Relaxed surfaces of MnNi3Si8 (Pm-3m)

Miller indices refer to the conventional cell with roughly a = 5.4 Å. A slab's termination, or an adsorbate's site, needn't be the most stable one. Unless it was free, the lattice is the bulk crystal's, which may come from another functional.

A (111) slab (3 Mn, 9 Ni and 24 Si atoms, net moment 5.2 μB), relaxed in r2SCAN:
36
Lattice="7.6173 0 0 3.8086 6.5968 0 0 0 22.0617" pbc="T T F"
Si 0 0 7.232
Si 3.809 0.034 7.241
Si 1.934 3.281 7.241
Si 5.683 3.281 7.241
Mn 7.617 4.398 7.836
Ni 1.9 1.097 7.935
Ni 5.718 1.097 7.935
Ni 3.809 4.403 7.935
Si 3.809 2.199 8.676
Si 7.617 2.194 8.688
Si 5.709 5.5 8.688
Si 9.526 5.5 8.688
Si 7.617 4.398 10.199
Si 1.908 1.101 10.257
Si 5.709 1.101 10.257
Si 3.809 4.394 10.257
Mn 3.809 2.199 11.031
Ni 7.617 2.199 11.031
Ni 5.713 5.497 11.031
Ni 9.522 5.497 11.031
Si 3.809 0.004 11.804
Si 1.908 3.296 11.804
Si 5.709 3.296 11.804
Si 0 0 11.862
Si 3.809 2.199 13.386
Si 7.617 2.204 13.374
Si 5.717 5.495 13.374
Si 9.517 5.495 13.374
Ni 5.718 3.301 14.127
Ni 9.517 3.301 14.127
Ni 7.617 6.591 14.127
Mn 0 0 14.226
Si 1.934 1.116 14.821
Si 5.683 1.116 14.821
Si 3.809 4.364 14.821
Si 7.617 4.398 14.829

A (111) slab with H added as an adsorbate (1 H, 3 Mn, 9 Ni and 24 Si atoms, net moment 3.8 μB), relaxed in r2SCAN with the first 20 atoms held:
37
Lattice="7.6173 0 0 3.8086 6.5968 0 0 0 22.0617" pbc="T T F"
Si 0 0 5.982
Si 3.809 0.034 5.991
Si 1.934 3.281 5.991
Si 5.683 3.281 5.991
Mn 7.617 4.398 6.586
Ni 1.9 1.097 6.685
Ni 5.718 1.097 6.685
Ni 3.809 4.403 6.685
Si 3.809 2.199 7.426
Si 7.617 2.194 7.438
Si 5.709 5.5 7.438
Si 9.526 5.5 7.438
Si 7.617 4.398 8.949
Si 1.908 1.101 9.007
Si 5.709 1.101 9.007
Si 3.809 4.394 9.007
Mn 3.809 2.199 9.781
Ni 7.617 2.199 9.781
Ni 5.713 5.497 9.781
Ni 9.522 5.497 9.781
Si 0 0 10.647
Si 3.809 0.003 10.567
Si 1.906 3.295 10.57
Si 5.712 3.295 10.57
Si 3.808 2.147 12.108
Si 7.617 2.178 12.13
Si 5.708 5.497 12.117
Si 9.525 5.497 12.117
Ni 1.909 3.296 12.887
Ni 5.707 3.297 12.887
Ni 7.616 6.568 12.9
Mn 3.808 6.588 13.023
Si 3.808 4.357 13.481
Si 1.918 1.11 13.552
Si 5.697 1.111 13.552
Si 7.617 4.378 13.579
H 3.802 5.692 14.456

A (111) slab with H added as an adsorbate (1 H, 3 Mn, 9 Ni and 24 Si atoms, net moment 4.6 μB), relaxed in r2SCAN with the first 20 atoms held:
37
Lattice="7.6173 0 0 3.8086 6.5968 0 0 0 22.0617" pbc="T T F"
Si 0 0 5.982
Si 3.809 0.034 5.991
Si 1.934 3.281 5.991
Si 5.683 3.281 5.991
Mn 7.617 4.398 6.586
Ni 1.9 1.097 6.685
Ni 5.718 1.097 6.685
Ni 3.809 4.403 6.685
Si 3.809 2.199 7.426
Si 7.617 2.194 7.438
Si 5.709 5.5 7.438
Si 9.526 5.5 7.438
Si 7.617 4.398 8.949
Si 1.908 1.101 9.007
Si 5.709 1.101 9.007
Si 3.809 4.394 9.007
Mn 3.809 2.199 9.781
Ni 7.617 2.199 9.781
Ni 5.713 5.497 9.781
Ni 9.522 5.497 9.781
Si 3.809 0.006 10.526
Si 1.91 3.295 10.526
Si 5.707 3.295 10.526
Si 0 0 10.633
Si 3.809 2.199 12.11
Si 7.617 2.201 12.145
Si 5.714 5.496 12.145
Si 9.52 5.496 12.145
Ni 3.809 0.01 12.82
Ni 1.913 3.293 12.82
Ni 5.704 3.293 12.82
Mn 0 0 13.016
Si 7.617 4.398 13.549
Si 1.946 1.124 13.565
Si 5.671 1.124 13.565
Si 3.809 4.349 13.565
H 7.617 4.398 15.04

A (111) slab with S added as an adsorbate (3 Mn, 9 Ni, 1 S and 24 Si atoms, net moment 4.7 μB), relaxed in r2SCAN with the first 20 atoms held:
37
Lattice="7.6173 0 0 3.8086 6.5968 0 0 0 22.0617" pbc="T T F"
Si 0 0 5.982
Si 3.809 0.034 5.991
Si 1.934 3.281 5.991
Si 5.683 3.281 5.991
Mn 7.617 4.398 6.586
Ni 1.9 1.097 6.685
Ni 5.718 1.097 6.685
Ni 3.809 4.403 6.685
Si 3.809 2.199 7.426
Si 7.617 2.194 7.438
Si 5.709 5.5 7.438
Si 9.526 5.5 7.438
Si 7.617 4.398 8.949
Si 1.908 1.101 9.007
Si 5.709 1.101 9.007
Si 3.809 4.394 9.007
Mn 3.809 2.199 9.781
Ni 7.617 2.199 9.781
Ni 5.713 5.497 9.781
Ni 9.522 5.497 9.781
Si 3.809 0.002 10.56
Si 1.906 3.289 10.555
Si 5.712 3.289 10.555
Si 3.809 6.595 10.664
Si 3.809 2.143 12.084
Si 7.617 2.173 12.131
Si 5.697 5.484 12.129
Si 9.538 5.484 12.129
Ni 1.907 3.28 12.856
Ni 5.711 3.28 12.856
Ni 7.617 6.557 12.882
Mn 7.617 0.005 13.144
Si 1.985 1.146 13.581
Si 5.632 1.146 13.581
Si 3.809 4.277 13.604
Si 7.617 4.365 13.593
S 3.809 5.611 15.203

A (111) slab with S added as an adsorbate (3 Mn, 9 Ni, 1 S and 24 Si atoms, net moment 4.9 μB), relaxed in r2SCAN with the first 20 atoms held:
37
Lattice="7.6173 0 0 3.8086 6.5968 0 0 0 22.0617" pbc="T T F"
Si 0 0 5.982
Si 3.809 0.034 5.991
Si 1.934 3.281 5.991
Si 5.683 3.281 5.991
Mn 7.617 4.398 6.586
Ni 1.9 1.097 6.685
Ni 5.718 1.097 6.685
Ni 3.809 4.403 6.685
Si 3.809 2.199 7.426
Si 7.617 2.194 7.438
Si 5.709 5.5 7.438
Si 9.526 5.5 7.438
Si 7.617 4.398 8.949
Si 1.908 1.101 9.007
Si 5.709 1.101 9.007
Si 3.809 4.394 9.007
Mn 3.809 2.199 9.781
Ni 7.617 2.199 9.781
Ni 5.713 5.497 9.781
Ni 9.522 5.497 9.781
Si 5.713 3.298 10.54
Si 3.811 0.01 10.562
Si 1.914 3.295 10.562
Si 11.418 6.592 10.658
Si 3.847 2.222 12.098
Si 7.647 2.176 12.134
Si 5.707 5.536 12.134
Si 9.505 5.489 12.071
Ni 5.809 3.354 12.827
Ni 3.815 0.036 12.89
Ni 1.939 3.287 12.89
Mn 11.363 6.561 13.13
Si 7.716 4.455 13.538
Si 1.927 1.113 13.609
Si 5.589 1.197 13.744
Si 3.831 4.243 13.743
S 5.243 3.029 15.049
